Relaxed surfaces of Th3Sr4Sn2As8 (R-3m)

Miller indices refer to the conventional cell with roughly a = 4.3 Å, c = 90.5 Å. A slab's termination, or an adsorbate's site, needn't be the most stable one. Unless it was free, the lattice is the bulk crystal's, which may come from another functional.

A (0 1 -1 17) slab (32 As, 8 Sn, 16 Sr and 12 Th atoms), relaxed in r2SCAN+rVV10:
68
Lattice="4.3129 0 0 2.1564 37.0129 0 0 0 25.091" pbc="T T F"
As 4.313 0.432 7.836
As 4.313 9.154 7.822
Sr 2.156 2.753 7.916
Sr 2.156 11.471 7.909
As 4.313 17.873 7.875
As 2.156 28.806 7.9
Sr 4.313 31.054 7.946
As 4.313 5.114 8.004
Th 2.156 7.179 8.047
As 4.313 13.837 8.001
Sr 2.156 20.127 8.018
Sn 4.313 27.079 8.024
As 2.156 33.41 8.016
Th 2.156 15.885 8.067
Th 4.313 35.469 8.059
As 4.313 22.433 8.206
Sn 2.156 24.188 8.263
As 2.156 7.038 10.93
As 2.156 15.774 10.941
Sn 4.313 22.167 10.929
As 4.313 26.547 10.885
As 4.313 35.313 10.944
Sr 4.313 0.624 11
Th 4.313 4.952 10.982
Sr 4.313 9.353 10.99
Th 4.313 13.677 10.992
Sr 4.313 18.07 11.041
Sr 2.156 28.871 10.982
Th 2.156 33.228 10.987
As 2.156 2.916 11.105
As 2.156 11.648 11.092
As 4.313 31.185 11.12
As 2.156 20.391 11.185
Sn 2.156 24.837 11.202
Sn 2.156 19.99 13.889
As 2.156 24.436 13.906
As 4.313 4.899 13.986
As 4.313 13.642 13.971
Sr 4.313 26.757 14.05
As 2.156 33.18 13.999
Th 2.156 2.863 14.109
Sr 2.156 7.191 14.091
As 4.313 9.514 14.147
Th 2.156 11.599 14.104
Sr 2.156 15.956 14.109
Th 4.313 31.15 14.099
Sr 4.313 35.474 14.101
As 4.313 0.776 14.161
As 4.313 18.281 14.206
Sn 4.313 22.66 14.162
As 2.156 29.053 14.15
Sn 2.156 20.639 16.828
As 4.313 22.394 16.885
Th 4.313 0.636 17.044
Th 4.313 9.358 17.032
Th 2.156 28.943 17.024
As 2.156 2.701 17.087
As 2.156 11.418 17.075
Sr 4.313 13.773 17.145
Sn 4.313 17.748 17.067
Sr 2.156 24.7 17.073
As 4.313 30.991 17.09
Sr 4.313 5.061 17.175
As 2.156 16.022 17.191
As 4.313 26.954 17.216
Sr 2.156 33.356 17.182
As 2.156 7.383 17.255
As 4.313 35.673 17.269

A (0001) slab (8 As, 2 Sn, 4 Sr and 3 Th atoms), relaxed in r2SCAN+rVV10:
17
Lattice="4.3129 0 0 -2.1564 3.7351 0 0 0 43.7661" pbc="T T F"
Sn 0 0 7.778
As 2.156 1.245 9.151
Sr 0 2.49 11.086
As 0 0 13.037
Th 2.156 1.245 14.682
As 0 2.49 16.328
Sr 0 0 18.284
As 2.156 1.245 20.238
Th 0 2.49 21.883
As 0 0 23.528
Sr 2.156 1.245 25.482
As 0 2.49 27.438
Th 0 0 29.084
As 2.156 1.245 30.729
Sr 0 2.49 32.68
As 0 0 34.615
Sn 2.156 1.245 35.988

A (0 1 -1 11) slab (32 As, 8 Sn, 16 Sr and 12 Th atoms), relaxed in r2SCAN+rVV10:
68
Lattice="4.3129 0 0 2.1564 33.3097 0 0 0 32.4209" pbc="T T F"
Sn 4.313 1 7.501
As 4.313 33.032 8.556
Sr 2.156 30.716 8.842
As 4.313 28.493 9.095
Th 2.156 26.586 9.662
As 4.313 24.564 9.976
Sr 2.156 22.239 10.314
As 4.313 19.947 10.639
Th 2.156 18.048 11.208
Sn 2.156 0.001 11.475
As 4.313 16.006 11.532
Sr 2.156 13.669 11.864
As 2.156 31.584 11.882
As 4.313 11.362 12.195
Sr 4.313 29.305 12.173
As 2.156 27.015 12.505
Th 2.156 9.458 12.761
Th 4.313 24.977 12.943
As 4.313 7.414 13.087
As 2.156 22.995 13.414
Sr 2.156 5.083 13.454
Sr 4.313 20.724 13.719
As 4.313 2.823 13.798
As 2.156 18.434 14.069
Sn 2.156 1.204 14.411
Th 4.313 16.391 14.489
Sn 2.156 31.796 14.668
As 2.156 14.408 14.97
As 4.313 30.077 15.204
Sr 4.313 12.131 15.271
As 2.156 9.835 15.624
Sr 2.156 27.804 15.578
As 4.313 25.495 15.883
Th 4.313 7.789 16.045
Th 2.156 23.51 16.376
As 2.156 5.804 16.538
Sr 4.313 3.495 16.843
As 4.313 21.465 16.797
As 2.156 1.222 17.217
Sr 2.156 19.168 17.15
As 4.313 16.891 17.451
Sn 2.156 32.813 17.753
Th 2.156 14.908 17.932
Sn 4.313 30.095 18.01
As 4.313 12.866 18.352
As 2.156 28.476 18.623
Sr 2.156 10.576 18.702
As 4.313 8.304 19.007
Sr 4.313 26.217 18.967
As 2.156 23.886 19.334
Th 2.156 6.322 19.478
Th 4.313 21.841 19.66
As 4.313 4.284 19.916
Sr 2.156 1.995 20.248
As 2.156 19.937 20.226
As 2.156 33.025 20.538
Sr 4.313 17.631 20.557
As 2.156 15.293 20.889
Sn 4.313 31.299 20.946
Th 4.313 13.251 21.213
As 2.156 11.352 21.781
Sr 4.313 9.06 22.107
As 2.156 6.735 22.445
Th 4.313 4.713 22.759
As 2.156 2.806 23.325
Sr 4.313 0.583 23.579
As 4.313 31.577 23.865
Sn 2.156 30.299 24.92

A (01-18) slab (24 As, 6 Sn, 12 Sr and 9 Th atoms), relaxed in r2SCAN+rVV10:
51
Lattice="4.3129 0 0 0 31.956 0 0 0 26.1852" pbc="T T F"
As 0 17.13 7.819
Th 2.156 15.45 8.42
Sn 2.156 5.946 8.502
Sr 0 26.652 8.537
As 2.156 24.646 8.871
As 0 4.25 8.953
As 0 13.372 9.108
Sr 2.156 2.051 9.475
Sr 2.156 11.196 9.635
Th 0 22.744 9.712
As 0 31.779 9.949
As 2.156 20.862 10.189
As 0 8.987 10.257
Sr 0 18.498 10.502
Th 2.156 30.031 10.841
Sn 2.156 7.502 11.061
As 0 27.985 11.246
As 2.156 16.22 11.306
Sn 0 4.819 11.624
Th 0 14.265 11.846
Sr 2.156 25.726 11.974
As 2.156 3.199 12.401
As 0 23.472 12.496
As 2.156 12.271 12.602
Sr 0 0.986 12.995
Th 2.156 21.479 13.093
Sr 0 10.015 13.19
As 2.156 30.686 13.584
As 0 19.485 13.689
As 2.156 7.803 13.784
Sr 2.156 17.231 14.211
Th 0 28.692 14.339
Sn 0 6.182 14.561
As 0 14.972 14.94
As 2.156 26.737 14.879
Sn 2.156 3.5 15.124
Th 2.156 12.926 15.344
Sr 0 24.459 15.683
As 0 2.014 15.928
As 2.156 22.095 15.996
As 0 11.178 16.237
Th 0 20.213 16.473
Sr 2.156 31.761 16.55
Sr 2.156 8.95 16.71
As 0 29.585 17.077
As 0 6.752 17.232
As 2.156 18.311 17.314
Sr 0 16.305 17.648
Sn 2.156 5.055 17.683
Th 2.156 27.507 17.765
As 0 25.827 18.367
